Relaxed surfaces of NiV2O6 (Pbcn)

Miller indices refer to the conventional cell with roughly a = 13.2 Å, b = 5.4 Å, c = 4.8 Å. A slab's termination, or an adsorbate's site, needn't be the most stable one. Unless it was free, the lattice is the bulk crystal's, which may come from another functional.

A (010) slab with O2H added as an adsorbate (HNi16O98V32, net moment 31 μB), relaxed in r2SCAN+U with the first 48 atoms held:
147
Lattice="9.5758 0 0 0 13.3807 0 0 0 24.4542" pbc="T T F"
O 1.752 1.886 5.298
O 6.538 1.888 5.295
O 0.638 11.492 5.295
O 5.424 11.493 5.297
O 4.299 3.391 6.099
O 9.087 3.391 6.098
O 2.736 5.584 6.099
O 7.523 5.584 6.096
O 4.442 7.795 6.098
O 9.229 7.795 6.094
O 2.878 9.988 6.098
O 7.666 9.988 6.098
Ni 1.194 6.69 6.518
Ni 5.983 6.689 6.518
V 0.927 2.389 6.553
V 5.715 2.389 6.552
V 1.462 10.991 6.551
V 6.25 10.991 6.552
V 8.296 4.586 7.149
V 8.457 8.792 7.148
V 3.509 4.586 7.151
V 3.667 8.793 7.15
Ni 3.589 -0.001 7.478
Ni 8.376 -0.001 7.48
O 0.375 1.019 7.46
O 5.165 1.018 7.458
O 1.979 3.436 7.533
O 6.768 3.434 7.531
O 0.409 9.944 7.532
O 5.198 9.944 7.532
O 2.012 12.362 7.457
O 6.801 12.36 7.459
O 0.226 5.417 7.624
O 5.017 5.416 7.625
O 2.161 7.963 7.623
O 6.951 7.963 7.623
O 2.666 5.42 8.79
O 7.453 5.418 8.79
O 4.51 7.961 8.79
O 9.297 7.961 8.789
O 2.833 1.147 8.905
O 7.62 1.146 8.907
O 4.373 3.381 8.937
O 9.162 3.381 8.937
O 2.803 10 8.936
O 7.591 10.001 8.938
O 4.344 12.233 8.906
O 9.132 12.233 8.908
Ni 1.195 0.002 9.056
Ni 5.984 0 9.056
V 1.214 4.521 9.22
V 6.001 4.521 9.219
V 1.174 8.856 9.217
V 5.961 8.856 9.217
V 3.644 2.176 9.985
V 8.426 2.182 9.985
V 3.537 11.199 9.979
V 8.329 11.193 9.981
Ni 3.589 6.685 10.073
Ni 8.376 6.686 10.08
O 1.949 3.313 10.266
O 6.738 3.313 10.271
O 0.462 5.585 10.283
O 5.252 5.585 10.283
O 1.928 7.796 10.279
O 6.717 7.796 10.281
O 0.436 10.069 10.269
O 5.225 10.068 10.262
O 0.282 1.286 10.378
O 5.073 1.284 10.377
O 2.105 12.092 10.38
O 6.892 12.091 10.386
O 2.678 1.291 11.561
O 7.469 1.295 11.575
O 4.501 12.092 11.567
O 9.283 12.094 11.577
O 4.357 3.312 11.688
O 9.141 3.316 11.691
O 2.868 5.584 11.672
O 7.652 5.586 11.686
O 4.32 7.799 11.661
O 9.11 7.795 11.679
O 2.831 10.067 11.685
O 7.616 10.067 11.685
Ni 1.2 6.683 11.867
Ni 5.987 6.688 11.869
V 1.245 2.189 11.97
V 6.04 2.2 11.98
V 1.135 11.196 11.972
V 5.938 11.207 11.963
V 3.63 4.532 12.742
V 3.585 8.869 12.723
V 8.34 8.851 12.736
V 8.421 4.537 12.752
Ni 3.589 0.004 12.881
Ni 8.376 0.004 12.903
O 0.442 1.144 13.041
O 5.231 1.151 13.04
O 1.99 3.377 13.012
O 6.778 3.388 13.031
O 0.4 9.999 13.024
O 5.186 9.997 13.007
O 1.948 12.233 13.037
O 6.734 12.233 13.05
O 0.298 5.416 13.162
O 5.084 5.426 13.161
O 2.11 7.955 13.156
O 6.89 7.961 13.157
O 2.652 5.4 14.323
O 9.336 7.937 14.34
O 4.531 7.967 14.318
O 4.404 3.436 14.415
O 9.182 3.416 14.415
O 7.45 5.443 14.369
O 2.778 9.945 14.417
O 7.588 9.938 14.412
Ni 1.205 0.007 14.47
Ni 5.968 0.01 14.478
O 2.78 1.024 14.459
O 7.556 1.01 14.497
O 4.397 12.36 14.477
O 9.21 12.358 14.505
V 1.281 8.729 14.744
V 1.151 4.543 14.801
V 5.953 4.601 14.802
V 6.033 8.806 14.792
V 3.373 2.368 15.381
V 8.124 2.379 15.399
Ni 3.608 6.67 15.433
V 3.825 11.001 15.388
V 8.649 10.978 15.386
Ni 8.409 6.729 15.618
O 0.382 5.524 15.848
O 2.042 7.761 15.83
O 6.771 7.804 15.843
O 5.24 10.005 15.847
O 1.958 3.362 15.859
O 6.722 3.393 15.86
O 5.152 5.583 15.852
O 0.444 9.924 15.889
O 4.226 1.822 16.601
O 8.954 1.869 16.648
O 2.99 11.515 16.635
O 7.831 11.453 16.656
H 0.078 9.095 17.183
O 8.935 7.379 17.515
O 9.399 8.512 17.982

A (010) slab with OH added as an adsorbate (HNi16O97V32, net moment 31 μB), relaxed in r2SCAN+U with the first 48 atoms held:
146
Lattice="9.5758 0 0 0 13.3807 0 0 0 24.4542" pbc="T T F"
O 1.752 1.886 5.298
O 6.538 1.888 5.295
O 0.638 11.492 5.295
O 5.424 11.493 5.297
O 4.299 3.391 6.099
O 9.087 3.391 6.098
O 2.736 5.584 6.099
O 7.523 5.584 6.096
O 4.442 7.795 6.098
O 9.229 7.795 6.094
O 2.878 9.988 6.098
O 7.666 9.988 6.098
Ni 1.194 6.69 6.518
Ni 5.983 6.689 6.518
V 0.927 2.389 6.553
V 5.715 2.389 6.552
V 1.462 10.991 6.551
V 6.25 10.991 6.552
V 8.296 4.586 7.149
V 8.457 8.792 7.148
V 3.509 4.586 7.151
V 3.667 8.793 7.15
Ni 3.589 -0.001 7.478
Ni 8.376 -0.001 7.48
O 0.375 1.019 7.46
O 5.165 1.018 7.458
O 1.979 3.436 7.533
O 6.768 3.434 7.531
O 0.409 9.944 7.532
O 5.198 9.944 7.532
O 2.012 12.362 7.457
O 6.801 12.36 7.459
O 0.226 5.417 7.624
O 5.017 5.416 7.625
O 2.161 7.963 7.623
O 6.951 7.963 7.623
O 2.666 5.42 8.79
O 7.453 5.418 8.79
O 4.51 7.961 8.79
O 9.297 7.961 8.789
O 2.833 1.147 8.905
O 7.62 1.146 8.907
O 4.373 3.381 8.937
O 9.162 3.381 8.937
O 2.803 10 8.936
O 7.591 10.001 8.938
O 4.344 12.233 8.906
O 9.132 12.233 8.908
Ni 1.194 0.001 9.056
Ni 5.981 13.378 9.055
V 1.215 4.531 9.223
V 6 4.525 9.218
V 1.178 8.856 9.219
V 5.968 8.852 9.219
V 3.627 2.188 9.98
V 8.423 2.19 9.976
V 3.536 11.203 9.983
V 8.332 11.197 9.985
Ni 3.592 6.697 10.084
Ni 8.382 6.696 10.086
O 1.944 3.321 10.261
O 6.735 3.304 10.271
O 0.464 5.591 10.292
O 5.252 5.582 10.286
O 1.929 7.799 10.289
O 6.722 7.793 10.288
O 0.439 10.067 10.267
O 5.235 10.061 10.262
O 0.273 1.284 10.382
O 5.061 1.286 10.376
O 2.102 12.094 10.378
O 6.896 12.087 10.377
O 2.635 1.301 11.538
O 4.495 12.078 11.535
O 7.456 1.267 11.577
O 9.268 12.082 11.585
O 4.328 3.298 11.687
O 9.128 3.295 11.687
O 2.859 5.587 11.679
O 7.647 5.578 11.678
O 4.337 7.804 11.668
O 9.122 7.8 11.695
O 2.846 10.073 11.707
O 7.628 10.058 11.718
Ni 1.206 6.7 11.894
Ni 5.988 6.692 11.886
V 1.193 2.176 11.985
V 6.038 2.165 11.953
V 1.134 11.185 11.969
V 5.932 11.187 11.956
V 3.603 4.512 12.735
V 8.394 4.524 12.748
Ni 3.502 0.023 12.787
V 3.624 8.88 12.753
V 8.372 8.856 12.769
Ni 8.344 13.344 12.946
O 5.204 1.112 13.018
O 1.959 3.371 13.017
O 6.762 3.359 13.01
O 0.424 10.001 13.026
O 5.227 9.995 13.024
O 1.895 12.241 13.047
O 6.715 12.23 13.03
O 0.403 1.13 13.066
O 0.273 5.401 13.17
O 5.066 5.394 13.161
O 6.941 7.936 13.187
O 2.154 7.983 13.183
O 4.296 12.382 14.231
O 2.629 5.383 14.338
O 7.425 5.383 14.33
O 4.607 7.898 14.299
O 4.379 3.4 14.415
O 9.15 3.39 14.429
O 9.404 7.96 14.365
Ni 5.813 13.35 14.429
O 2.729 1.024 14.458
O 7.391 0.981 14.47
O 7.609 9.893 14.54
O 2.968 9.967 14.477
Ni 1.166 13.356 14.505
O 9.133 12.395 14.63
V 1.133 4.53 14.808
V 5.904 4.557 14.79
V 1.356 8.787 14.79
V 6.112 8.7 14.874
V 3.333 2.344 15.386
V 8.063 2.328 15.361
Ni 8.431 6.65 15.431
Ni 3.609 6.676 15.425
V 4.071 11.042 15.422
V 8.678 10.961 15.522
O 5.131 5.54 15.849
O 0.607 10.04 15.782
O 6.009 12.194 15.832
O 1.921 3.346 15.868
O 6.696 3.361 15.853
O 0.376 5.537 15.862
O 6.871 7.674 15.909
O 2.101 7.8 15.875
O 5.255 9.769 15.951
O 4.175 1.777 16.609
O 8.867 1.777 16.61
O 3.206 11.556 16.634
H 6.123 12.662 16.671
O 8.171 11.266 16.988

A (010) slab with O added as an adsorbate (Ni16O97V32, net moment 30 μB), relaxed in r2SCAN+U with the first 48 atoms held:
145
Lattice="9.5758 0 0 0 13.3807 0 0 0 24.4542" pbc="T T F"
O 1.752 1.886 5.298
O 6.538 1.888 5.295
O 0.638 11.492 5.295
O 5.424 11.493 5.297
O 4.299 3.391 6.099
O 9.087 3.391 6.098
O 2.736 5.584 6.099
O 7.523 5.584 6.096
O 4.442 7.795 6.098
O 9.229 7.795 6.094
O 2.878 9.988 6.098
O 7.666 9.988 6.098
Ni 1.194 6.69 6.518
Ni 5.983 6.689 6.518
V 0.927 2.389 6.553
V 5.715 2.389 6.552
V 1.462 10.991 6.551
V 6.25 10.991 6.552
V 8.296 4.586 7.149
V 8.457 8.792 7.148
V 3.509 4.586 7.151
V 3.667 8.793 7.15
Ni 3.589 -0.001 7.478
Ni 8.376 -0.001 7.48
O 0.375 1.019 7.46
O 5.165 1.018 7.458
O 1.979 3.436 7.533
O 6.768 3.434 7.531
O 0.409 9.944 7.532
O 5.198 9.944 7.532
O 2.012 12.362 7.457
O 6.801 12.36 7.459
O 0.226 5.417 7.624
O 5.017 5.416 7.625
O 2.161 7.963 7.623
O 6.951 7.963 7.623
O 2.666 5.42 8.79
O 7.453 5.418 8.79
O 4.51 7.961 8.79
O 9.297 7.961 8.789
O 2.833 1.147 8.905
O 7.62 1.146 8.907
O 4.373 3.381 8.937
O 9.162 3.381 8.937
O 2.803 10 8.936
O 7.591 10.001 8.938
O 4.344 12.233 8.906
O 9.132 12.233 8.908
Ni 1.194 0.001 9.056
Ni 5.982 13.379 9.056
V 1.215 4.53 9.222
V 6.001 4.523 9.22
V 1.178 8.854 9.218
V 5.966 8.851 9.219
V 3.629 2.187 9.981
V 8.425 2.187 9.978
V 3.539 11.2 9.982
V 8.331 11.195 9.983
Ni 3.592 6.695 10.085
Ni 8.382 6.691 10.085
O 1.946 3.32 10.262
O 6.735 3.306 10.27
O 0.465 5.589 10.291
O 5.25 5.582 10.287
O 1.93 7.799 10.288
O 6.721 7.793 10.286
O 0.44 10.069 10.268
O 5.232 10.062 10.261
O 0.274 1.283 10.378
O 5.062 1.285 10.379
O 2.104 12.092 10.377
O 6.895 12.087 10.385
O 2.643 1.301 11.54
O 4.499 12.079 11.543
O 7.456 1.271 11.574
O 9.269 12.088 11.582
O 4.335 3.296 11.694
O 9.129 3.298 11.685
O 2.862 5.585 11.681
O 7.646 5.576 11.677
O 4.333 7.803 11.678
O 9.128 7.796 11.689
O 2.845 10.072 11.705
O 7.631 10.059 11.704
Ni 1.207 6.696 11.894
Ni 5.986 6.687 11.883
V 1.202 2.184 11.981
V 6.033 2.165 11.964
V 1.131 11.192 11.964
V 5.935 11.189 11.96
V 3.611 4.517 12.742
V 8.394 4.522 12.749
Ni 3.513 0.027 12.793
V 3.608 8.882 12.752
V 8.375 8.858 12.754
Ni 8.336 13.359 12.935
O 5.22 1.104 13.03
O 1.963 3.37 13.018
O 6.763 3.356 13.017
O 0.424 10.005 13.028
O 5.226 9.989 13.012
O 1.91 12.244 13.035
O 0.407 1.137 13.054
O 6.71 12.221 13.062
O 0.273 5.402 13.167
O 5.068 5.398 13.165
O 6.939 7.935 13.174
O 2.148 7.981 13.187
O 2.629 5.385 14.338
O 7.426 5.385 14.331
O 4.602 7.908 14.319
O 4.284 12.369 14.25
O 4.383 3.406 14.424
O 9.149 3.392 14.423
O 9.404 7.963 14.362
O 2.74 1.025 14.462
O 7.418 0.969 14.491
O 7.621 9.902 14.463
O 2.955 9.96 14.483
Ni 5.817 13.327 14.469
Ni 1.173 13.367 14.485
O 9.156 12.377 14.555
V 1.124 4.537 14.806
V 5.913 4.549 14.807
V 6.108 8.713 14.838
V 1.352 8.788 14.806
V 8.079 2.319 15.371
V 3.324 2.357 15.393
Ni 3.612 6.665 15.434
Ni 8.425 6.657 15.428
V 8.689 10.951 15.437
V 4.037 11.044 15.458
O 0.588 10.022 15.83
O 1.907 3.355 15.866
O 6.708 3.363 15.863
O 0.368 5.544 15.86
O 5.141 5.542 15.859
O 6.875 7.707 15.885
O 2.097 7.791 15.878
O 5.305 9.84 15.911
O 5.722 12.409 16.044
O 4.14 1.81 16.635
O 8.921 1.783 16.599
O 3.142 11.527 16.663
O 7.951 11.337 16.781

A (010) slab with O added as an adsorbate (Ni16O97V32, net moment 28 μB), relaxed in r2SCAN+U with the first 48 atoms held:
145
Lattice="9.5758 0 0 0 13.3807 0 0 0 24.4542" pbc="T T F"
O 1.752 1.886 5.298
O 6.538 1.888 5.295
O 0.638 11.492 5.295
O 5.424 11.493 5.297
O 4.299 3.391 6.099
O 9.087 3.391 6.098
O 2.736 5.584 6.099
O 7.523 5.584 6.096
O 4.442 7.795 6.098
O 9.229 7.795 6.094
O 2.878 9.988 6.098
O 7.666 9.988 6.098
Ni 1.194 6.69 6.518
Ni 5.983 6.689 6.518
V 0.927 2.389 6.553
V 5.715 2.389 6.552
V 1.462 10.991 6.551
V 6.25 10.991 6.552
V 8.296 4.586 7.149
V 8.457 8.792 7.148
V 3.509 4.586 7.151
V 3.667 8.793 7.15
Ni 3.589 -0.001 7.478
Ni 8.376 -0.001 7.48
O 0.375 1.019 7.46
O 5.165 1.018 7.458
O 1.979 3.436 7.533
O 6.768 3.434 7.531
O 0.409 9.944 7.532
O 5.198 9.944 7.532
O 2.012 12.362 7.457
O 6.801 12.36 7.459
O 0.226 5.417 7.624
O 5.017 5.416 7.625
O 2.161 7.963 7.623
O 6.951 7.963 7.623
O 2.666 5.42 8.79
O 7.453 5.418 8.79
O 4.51 7.961 8.79
O 9.297 7.961 8.789
O 2.833 1.147 8.905
O 7.62 1.146 8.907
O 4.373 3.381 8.937
O 9.162 3.381 8.937
O 2.803 10 8.936
O 7.591 10.001 8.938
O 4.344 12.233 8.906
O 9.132 12.233 8.908
Ni 1.194 0.001 9.055
Ni 5.982 13.379 9.056
V 1.215 4.53 9.222
V 6 4.524 9.22
V 1.178 8.854 9.219
V 5.967 8.851 9.218
V 3.627 2.187 9.981
V 8.425 2.188 9.976
V 3.537 11.2 9.981
V 8.33 11.197 9.984
Ni 3.593 6.696 10.086
Ni 8.383 6.692 10.086
O 1.946 3.32 10.263
O 6.734 3.306 10.27
O 0.466 5.589 10.292
O 5.25 5.582 10.287
O 1.93 7.799 10.289
O 6.721 7.793 10.285
O 0.441 10.068 10.267
O 5.233 10.063 10.264
O 0.274 1.284 10.377
O 5.06 1.284 10.38
O 2.104 12.094 10.375
O 6.894 12.087 10.381
O 2.64 1.302 11.541
O 4.495 12.081 11.547
O 7.454 1.27 11.572
O 9.269 12.086 11.579
O 4.335 3.294 11.696
O 9.128 3.298 11.685
O 2.863 5.585 11.684
O 7.646 5.577 11.677
O 4.334 7.805 11.68
O 9.131 7.796 11.69
O 2.844 10.072 11.703
O 7.633 10.056 11.704
Ni 1.209 6.697 11.897
Ni 5.985 6.688 11.883
V 1.2 2.184 11.981
V 6.034 2.166 11.961
V 1.135 11.193 11.964
V 5.926 11.182 11.955
V 3.61 4.515 12.743
V 8.393 4.523 12.749
Ni 3.519 0.037 12.801
V 3.605 8.882 12.755
V 8.378 8.858 12.756
Ni 8.335 13.353 12.925
O 5.227 1.104 13.037
O 1.962 3.372 13.019
O 6.764 3.356 13.014
O 0.427 10.008 13.03
O 5.223 9.993 13.021
O 1.909 12.247 13.032
O 6.712 12.213 13.048
O 0.402 1.137 13.054
O 0.271 5.403 13.169
O 5.069 5.396 13.166
O 6.942 7.932 13.172
O 2.148 7.984 13.192
O 2.629 5.387 14.339
O 7.426 5.381 14.333
O 4.605 7.897 14.318
O 4.281 12.4 14.274
O 4.382 3.406 14.426
O 9.144 3.391 14.426
O 9.408 7.969 14.366
O 2.727 1.033 14.469
O 7.405 0.958 14.478
O 7.622 9.895 14.467
O 2.968 9.961 14.485
Ni 5.827 13.323 14.454
Ni 1.169 13.364 14.48
O 9.15 12.375 14.55
V 1.124 4.54 14.806
V 5.908 4.551 14.805
V 6.116 8.691 14.841
V 1.354 8.801 14.813
V 8.071 2.314 15.364
V 3.317 2.362 15.398
Ni 3.607 6.668 15.437
Ni 8.435 6.654 15.427
V 4.087 11.032 15.45
V 8.677 10.956 15.44
O 0.581 10.035 15.832
O 1.899 3.36 15.869
O 6.707 3.357 15.858
O 0.373 5.547 15.863
O 5.137 5.54 15.86
O 6.882 7.687 15.89
O 2.095 7.799 15.883
O 5.318 9.805 15.925
O 5.796 12.397 15.96
O 8.907 1.777 16.595
O 4.118 1.825 16.652
O 3.216 11.495 16.675
O 7.929 11.351 16.78

A (010) slab with O added as an adsorbate (Ni16O97V32, net moment 34 μB), relaxed in r2SCAN+U with the first 48 atoms held:
145
Lattice="9.5758 0 0 0 13.3807 0 0 0 24.4542" pbc="T T F"
O 1.752 1.886 5.298
O 6.538 1.888 5.295
O 0.638 11.492 5.295
O 5.424 11.493 5.297
O 4.299 3.391 6.099
O 9.087 3.391 6.098
O 2.736 5.584 6.099
O 7.523 5.584 6.096
O 4.442 7.795 6.098
O 9.229 7.795 6.094
O 2.878 9.988 6.098
O 7.666 9.988 6.098
Ni 1.194 6.69 6.518
Ni 5.983 6.689 6.518
V 0.927 2.389 6.553
V 5.715 2.389 6.552
V 1.462 10.991 6.551
V 6.25 10.991 6.552
V 8.296 4.586 7.149
V 8.457 8.792 7.148
V 3.509 4.586 7.151
V 3.667 8.793 7.15
Ni 3.589 -0.001 7.478
Ni 8.376 -0.001 7.48
O 0.375 1.019 7.46
O 5.165 1.018 7.458
O 1.979 3.436 7.533
O 6.768 3.434 7.531
O 0.409 9.944 7.532
O 5.198 9.944 7.532
O 2.012 12.362 7.457
O 6.801 12.36 7.459
O 0.226 5.417 7.624
O 5.017 5.416 7.625
O 2.161 7.963 7.623
O 6.951 7.963 7.623
O 2.666 5.42 8.79
O 7.453 5.418 8.79
O 4.51 7.961 8.79
O 9.297 7.961 8.789
O 2.833 1.147 8.905
O 7.62 1.146 8.907
O 4.373 3.381 8.937
O 9.162 3.381 8.937
O 2.803 10 8.936
O 7.591 10.001 8.938
O 4.344 12.233 8.906
O 9.132 12.233 8.908
Ni 1.196 0.001 9.057
Ni 5.984 0.001 9.059
V 1.214 4.521 9.219
V 6.004 4.52 9.223
V 1.175 8.856 9.216
V 5.961 8.856 9.221
V 3.639 2.182 9.982
V 8.425 2.181 9.984
V 3.545 11.195 9.98
V 8.327 11.194 9.98
Ni 3.592 6.687 10.076
Ni 8.376 6.688 10.075
O 1.952 3.311 10.265
O 6.742 3.313 10.263
O 0.462 5.584 10.282
O 5.252 5.583 10.287
O 1.929 7.798 10.281
O 6.717 7.798 10.285
O 0.435 10.072 10.264
O 5.223 10.066 10.261
O 0.283 1.286 10.38
O 5.07 1.284 10.386
O 2.107 12.088 10.385
O 6.892 12.091 10.396
O 2.676 1.288 11.567
O 7.464 1.285 11.563
O 4.504 12.09 11.569
O 9.28 12.098 11.58
O 4.348 3.301 11.693
O 9.134 3.308 11.687
O 2.862 5.581 11.668
O 7.65 5.587 11.667
O 4.328 7.793 11.673
O 9.112 7.797 11.671
O 2.84 10.063 11.686
O 7.62 10.071 11.69
Ni 1.198 6.683 11.871
Ni 5.988 6.687 11.879
V 1.242 2.18 11.974
V 6.026 2.168 11.988
V 1.137 11.205 11.964
V 5.944 11.214 11.986
V 3.616 4.524 12.735
V 8.399 4.525 12.732
V 3.587 8.871 12.726
V 8.362 8.862 12.73
Ni 3.587 0.006 12.882
Ni 8.362 0.001 12.897
O 0.44 1.138 13.046
O 1.983 3.377 13.016
O 6.769 3.386 13.014
O 0.407 9.999 13.006
O 5.201 9.99 13.012
O 1.933 12.236 13.046
O 5.25 1.126 13.064
O 6.725 12.226 13.089
O 0.279 5.418 13.162
O 5.066 5.416 13.165
O 2.124 7.95 13.162
O 6.912 7.966 13.172
O 2.634 5.411 14.327
O 7.42 5.41 14.328
O 9.354 7.949 14.333
O 4.571 7.956 14.345
O 7.555 1.073 14.407
O 4.384 3.425 14.419
O 9.181 3.436 14.417
O 2.813 9.922 14.406
O 7.622 9.948 14.432
O 4.357 12.34 14.411
Ni 1.189 0 14.487
O 2.766 1.022 14.484
O 9.172 12.375 14.544
Ni 5.985 13.355 14.619
V 1.125 4.581 14.803
V 5.921 4.564 14.805
V 1.304 8.742 14.768
V 6.065 8.795 14.807
V 3.331 2.38 15.395
V 8.13 2.374 15.374
Ni 3.612 6.669 15.438
Ni 8.377 6.682 15.439
V 3.845 11.001 15.369
V 8.69 10.96 15.411
O 0.524 9.992 15.815
O 5.286 10.021 15.835
O 1.921 3.391 15.858
O 6.715 3.378 15.856
O 0.348 5.579 15.853
O 5.148 5.564 15.859
O 2.061 7.77 15.851
O 6.845 7.803 15.863
O 6.328 12.74 16.33
O 8.964 1.793 16.594
O 4.168 1.859 16.636
O 3.002 11.536 16.601
O 7.924 11.371 16.776

A (010) slab with O2H added as an adsorbate (HNi16O98V32, net moment 33 μB), relaxed in r2SCAN+U with the first 48 atoms held:
147
Lattice="9.5758 0 0 0 13.3807 0 0 0 24.4542" pbc="T T F"
O 1.752 1.886 5.298
O 6.538 1.888 5.295
O 0.638 11.492 5.295
O 5.424 11.493 5.297
O 4.299 3.391 6.099
O 9.087 3.391 6.098
O 2.736 5.584 6.099
O 7.523 5.584 6.096
O 4.442 7.795 6.098
O 9.229 7.795 6.094
O 2.878 9.988 6.098
O 7.666 9.988 6.098
Ni 1.194 6.69 6.518
Ni 5.983 6.689 6.518
V 0.927 2.389 6.553
V 5.715 2.389 6.552
V 1.462 10.991 6.551
V 6.25 10.991 6.552
V 8.296 4.586 7.149
V 8.457 8.792 7.148
V 3.509 4.586 7.151
V 3.667 8.793 7.15
Ni 3.589 -0.001 7.478
Ni 8.376 -0.001 7.48
O 0.375 1.019 7.46
O 5.165 1.018 7.458
O 1.979 3.436 7.533
O 6.768 3.434 7.531
O 0.409 9.944 7.532
O 5.198 9.944 7.532
O 2.012 12.362 7.457
O 6.801 12.36 7.459
O 0.226 5.417 7.624
O 5.017 5.416 7.625
O 2.161 7.963 7.623
O 6.951 7.963 7.623
O 2.666 5.42 8.79
O 7.453 5.418 8.79
O 4.51 7.961 8.79
O 9.297 7.961 8.789
O 2.833 1.147 8.905
O 7.62 1.146 8.907
O 4.373 3.381 8.937
O 9.162 3.381 8.937
O 2.803 10 8.936
O 7.591 10.001 8.938
O 4.344 12.233 8.906
O 9.132 12.233 8.908
Ni 1.188 -0.001 9.059
Ni 5.976 0 9.057
V 1.216 4.529 9.219
V 6.002 4.528 9.219
V 1.174 8.866 9.22
V 5.965 8.858 9.22
V 3.617 2.198 9.975
V 8.411 2.194 9.974
V 3.534 11.205 9.988
V 8.322 11.2 9.99
Ni 3.585 6.7 10.074
Ni 8.368 6.698 10.08
O 1.961 3.314 10.252
O 6.749 3.309 10.263
O 0.451 5.58 10.285
O 5.243 5.577 10.288
O 1.923 7.797 10.281
O 6.705 7.789 10.287
O 0.445 10.071 10.271
O 5.232 10.064 10.261
O 0.276 1.299 10.411
O 5.068 1.303 10.406
O 2.106 12.105 10.367
O 6.893 12.103 10.362
O 4.509 12.088 11.538
O 2.674 1.292 11.571
O 7.466 1.289 11.598
O 9.286 12.105 11.566
O 4.324 3.315 11.698
O 9.115 3.308 11.701
O 2.835 5.59 11.669
O 7.617 5.577 11.681
O 4.304 7.797 11.663
O 9.091 7.802 11.662
O 2.835 10.083 11.697
O 7.616 10.081 11.68
Ni 1.175 6.71 11.865
Ni 5.959 6.695 11.889
V 1.217 2.141 11.998
V 6.016 2.143 11.976
V 1.141 11.201 11.975
V 5.952 11.188 11.955
V 3.558 4.505 12.719
V 8.334 4.478 12.725
V 3.567 8.855 12.744
Ni 3.583 0.024 12.821
V 8.323 8.834 12.75
Ni 8.421 13.371 12.938
O 1.963 3.386 12.999
O 6.752 3.396 13.025
O 0.414 10.026 13.027
O 5.219 9.988 13.009
O 6.754 12.247 12.998
O 1.945 12.274 13.012
O 0.507 1.129 13.128
O 5.235 1.139 13.08
O 0.233 5.443 13.162
O 5.019 5.404 13.185
O 2.099 7.972 13.155
O 6.893 7.971 13.156
O 4.515 7.997 14.306
O 9.307 8.004 14.309
O 4.348 12.25 14.254
O 9.096 3.479 14.411
O 2.564 5.448 14.354
O 7.359 5.469 14.368
O 2.797 9.968 14.444
O 7.526 10.006 14.444
O 7.562 1.003 14.485
O 4.27 3.434 14.461
O 9.208 12.351 14.525
Ni 5.995 13.261 14.53
O 2.856 1.059 14.614
V 1.004 4.719 14.733
Ni 1.332 13.215 14.656
V 5.879 4.632 14.792
V 1.273 8.827 14.792
V 5.944 8.954 14.858
V 8.057 2.39 15.38
V 3.208 2.486 15.445
Ni 3.575 6.727 15.425
Ni 8.279 6.808 15.442
V 8.631 10.993 15.427
V 3.643 11.25 15.398
O 1.792 3.381 15.777
O 6.609 3.367 15.812
O 0.263 5.67 15.839
O 2.032 7.816 15.846
O 5.093 5.597 15.868
O 6.744 7.917 15.874
O 0.456 9.957 15.875
O 5.061 10.04 15.867
O 2.311 12.035 16
O 5.444 0.078 16.418
O 8.851 1.935 16.673
O 7.839 11.496 16.703
O 4.711 12.459 16.837
H 4.611 1.447 17.048
O 3.959 2.182 16.968
